Relaxed point defects in BaSr2Ti2O7 (I4/mmm)

Each is one defect in a periodic cell, named by the atoms that it adds and removes. Nearby atoms may have rearranged, and its site needn't be the most stable one. Unless it was free, the lattice is the bulk crystal's, which may come from another functional.

La in place of one Sr atom (Ba9LaO63Sr17Ti18, charge +1), relaxed in r2SCAN:
108
Lattice="11.8333 0 0 0 11.8333 0 5.9166 5.9166 10.2633" pbc="T T T"
Ba 5.918 1.966 0.005
Ba 1.968 5.915 0.006
Ba 5.92 5.916 0.032
Ba 9.868 5.915 0.004
Ba 1.973 9.857 0.001
Ba 5.918 9.863 0.006
O 11.833 11.83 0.075
O 3.943 1.973 2.046
O 7.891 1.973 2.047
O 1.975 3.943 2.045
O 9.86 3.941 2.045
O 11.833 5.916 2.035
O 1.977 7.887 2.047
O 9.859 7.888 2.048
O 3.944 9.858 2.047
O 7.892 9.857 2.047
O 5.916 11.83 2.033
Ti 11.836 11.823 1.991
O 11.833 1.968 2.074
Ti 3.944 3.934 2.084
O 5.92 3.942 2.054
Ti 7.899 3.936 2.094
Ti 11.838 3.936 2.061
O 3.944 5.919 2.054
O 7.893 5.917 2.054
Ti 3.944 7.891 2.097
O 5.918 7.89 2.055
Ti 7.898 7.891 2.101
Ti 11.838 7.879 2.064
O 11.831 9.862 2.072
O 1.969 11.831 2.074
Ti 3.947 11.829 2.061
Ti 7.891 11.83 2.065
O 9.862 11.831 2.074
Sr 5.918 5.909 3.786
Sr 9.879 5.908 3.8
Sr 13.792 5.908 3.796
Sr 5.92 9.876 3.798
Sr 9.884 9.878 3.796
Sr 13.782 9.875 3.789
Sr 5.913 13.786 3.796
Sr 9.882 13.781 3.792
Sr 13.792 13.784 3.79
O 3.946 3.945 3.992
O 7.891 3.941 3.995
O 11.833 3.969 3.982
O 3.945 7.892 3.996
O 7.894 7.89 3.996
O 11.832 7.865 3.983
O 3.967 11.828 3.983
O 7.866 11.833 3.983
O 11.833 11.832 4.092
O 5.916 5.911 6.254
O 9.837 5.918 6.268
O 13.832 5.913 6.266
O 5.919 9.831 6.267
O 9.929 9.925 6.258
O 13.735 9.929 6.253
O 9.937 13.724 6.253
O 13.728 13.722 6.253
O 5.921 13.828 6.267
Sr 3.935 3.934 6.469
Sr 7.896 3.938 6.469
Sr 11.835 3.921 6.464
Sr 3.94 7.892 6.473
Sr 7.897 7.894 6.471
Sr 11.834 7.91 6.465
Sr 3.924 11.835 6.465
Sr 7.91 11.83 6.464
La 11.836 11.836 6.474
Ti 5.914 5.913 8.141
O 7.878 5.913 8.214
Ti 9.863 5.917 8.197
O 11.833 5.913 8.195
Ti 13.8 5.918 8.197
O 15.789 5.912 8.213
O 5.919 7.874 8.213
O 9.866 7.895 8.189
O 13.802 7.893 8.185
Ti 5.918 9.863 8.196
O 7.899 9.863 8.189
Ti 9.86 9.859 8.244
O 11.836 9.885 8.212
Ti 13.814 9.859 8.248
O 15.773 9.862 8.183
O 5.919 11.829 8.195
O 9.888 11.831 8.211
O 13.782 11.831 8.209
Ti 5.915 13.799 8.197
O 7.899 13.799 8.183
O 11.837 13.778 8.209
O 15.773 13.799 8.183
O 5.918 15.784 8.213
O 9.866 15.768 8.182
O 13.802 15.767 8.183
Ti 9.857 13.813 8.251
Ti 13.813 13.815 8.254
O 9.855 5.913 10.244
O 13.812 5.913 10.243
O 5.918 9.853 10.244
O 9.861 9.859 10.237
O 13.81 9.858 10.227
O 5.917 13.808 10.243
O 9.861 13.806 10.223
O 13.81 13.805 10.222
Ba 7.891 7.885 10.26
Ba 15.78 7.885 10.259
Ba 15.779 15.774 10.259

La in place of one Ti atom (Ba9LaO63Sr18Ti17, charge -1), loosely relaxed in r2SCAN:
108
Lattice="11.8333 0 0 0 11.8333 0 5.9166 5.9166 10.2633" pbc="T T T"
O 3.928 3.932 0.008
O 7.888 3.937 0.002
O 3.95 7.883 0.026
O 7.872 7.877 0.023
O 0 7.959 0
Ba 9.822 9.852 0.003
O 11.751 2.213 1.905
O 11.795 5.901 1.929
O 5.908 11.82 1.936
Ti 3.98 3.95 2.039
O 5.897 3.951 2.03
Ti 7.91 3.954 2.045
O 3.949 5.903 2.041
O 7.845 5.905 2.041
O 1.972 7.856 2.047
Ti 3.989 7.87 2.007
Ti 7.886 7.866 2.006
O 7.801 9.824 2.046
O 3.973 1.973 2.065
O 7.849 1.973 2.057
O 1.97 3.973 2.055
O 9.813 3.997 2.06
Ti 11.874 4.01 2.111
O 5.9 7.83 2.051
Ti 11.866 7.806 2.125
O 9.821 7.851 2.054
O 4.014 9.825 2.056
O 2.216 11.75 2.059
La 11.838 11.811 2.135
Ti 4.031 11.851 2.144
Ti 7.802 11.854 2.128
O 9.616 11.741 2.158
O 11.793 9.606 2.485
Sr 5.923 5.906 3.771
Sr 9.838 5.913 3.804
Sr 13.862 5.916 3.818
Sr 9.675 9.744 3.823
Sr 13.974 9.745 3.822
Sr 5.919 9.801 3.81
Sr 5.93 13.866 3.83
Sr 9.859 13.893 3.836
Sr 13.844 13.885 3.858
O 3.945 3.938 3.996
O 7.853 3.934 3.996
O 11.833 4.01 4.003
O 11.848 7.531 4.043
O 3.919 7.884 4.005
O 7.877 7.889 4.006
O 4.081 11.824 4.03
O 7.687 11.816 4.027
O 11.872 12.408 4.33
O 5.918 5.925 6.196
O 9.87 5.881 6.249
O 13.792 9.849 6.25
O 5.908 9.888 6.248
O 9.875 9.862 6.249
O 13.809 5.874 6.258
O 5.908 13.802 6.276
O 9.749 13.852 6.278
O 13.927 13.87 6.29
Sr 3.957 3.962 6.466
Sr 7.876 3.965 6.459
Sr 11.835 3.999 6.47
Sr 11.833 7.828 6.457
Sr 3.97 7.866 6.465
Sr 7.858 7.858 6.464
Sr 3.998 11.842 6.484
Sr 7.824 11.847 6.475
Sr 11.832 11.814 6.538
Ti 5.911 5.912 8.169
O 7.896 5.917 8.158
Ti 9.851 5.921 8.226
O 11.841 5.915 8.178
Ti 13.813 5.917 8.225
O 15.774 5.919 8.16
O 5.919 7.898 8.162
O 9.854 7.899 8.178
O 13.809 7.894 8.182
O 11.83 9.841 8.217
Ti 5.916 9.856 8.227
O 7.903 9.858 8.179
Ti 9.852 9.852 8.162
Ti 13.804 9.85 8.167
O 15.762 9.856 8.189
O 9.848 11.836 8.2
O 13.814 11.835 8.194
O 5.915 11.857 8.2
Ti 5.913 13.828 8.239
O 7.886 13.814 8.248
Ti 9.842 13.814 8.153
O 11.832 13.814 8.161
Ti 13.818 13.815 8.163
O 5.918 15.773 8.156
O 9.856 15.765 8.224
O 13.812 15.767 8.24
O 15.779 13.814 8.261
O 5.912 5.889 10.043
O 5.924 9.899 10.141
O 9.87 5.93 10.162
O 13.813 5.931 10.19
Ba 7.902 7.904 10.247
Ba 11.833 7.891 10.241
Ba 15.76 7.913 10.244
Ba 7.892 11.833 10.245
Ba 11.833 11.818 10.227
Ba 15.779 11.83 10.249
Ba 11.834 15.781 10.245
Ba 7.933 15.771 10.252
